Relaxed point defects in Cs5SbO5 (Pna21)

Each is one defect in a periodic cell, named by the atoms that it adds and removes. Nearby atoms may have rearranged, and its site needn't be the most stable one. Unless it was free, the lattice is the bulk crystal's, which may come from another functional.

One interstitial O atom (Cs20O21Sb4), relaxed in r2SCAN with the lattice free:
45
Lattice="0.0164 -0.0159 -8.0997 -0.0245 -10.9895 -8.1202 -13.8227 -0.0838 -16.1708" pbc="T T T"
Cs -10.916 -9.057 -26.779
O -13.565 -9.101 -26.571
Cs -13.164 -4.221 -24.075
O -10.508 -6.459 -23.798
O -13.625 -1.802 -22.608
Cs -10.93 -10.994 -22.515
O -12.691 -8.175 -22.284
Sb -11.113 -7.153 -22.144
O -9.786 -8.305 -21.435
O -4.64 -10.876 -21.101
Cs -7.503 -6.27 -21.058
O -11.395 -5.689 -20.972
Cs -12.735 -3.061 -20.272
Cs -7.498 -9.768 -20.04
O -10.218 -0.97 -19.81
Cs -4.334 -7.571 -18.718
O -7.164 -7.396 -18.511
Cs -9.928 -5.448 -18.326
O -8.113 -2.789 -18.335
Sb -9.625 -1.671 -18.154
O -10.993 -2.724 -17.381
Cs -13.414 -0.737 -17.156
Cs -6.419 -4.873 -17.108
O -9.209 -0.222 -17.004
Cs -7.975 -8.553 -16.149
Cs -6.277 -1.398 -15.965
O -3.829 -10.08 -15.838
Cs -9.47 -3.572 -14.638
O -6.716 -3.804 -14.495
Cs -4.039 -5.541 -14.341
O -5.768 -8.238 -14.166
Sb -4.271 -9.39 -14.137
O -2.841 -8.355 -13.459
Cs -0.466 -10.281 -12.992
Cs -5.845 -2.583 -12.185
Cs -0.74 -6.809 -11.917
O -3.377 -4.661 -11.658
O -1.159 -9.421 -10.389
Cs -3.223 -0.194 -10.315
O -1.202 -2.884 -10.247
Sb -2.737 -3.96 -10.019
O -4.079 -2.89 -9.225
O -2.342 -5.402 -8.859
Cs -1.149 -7.952 -8.012
Cs -2.559 -1.926 -6.582
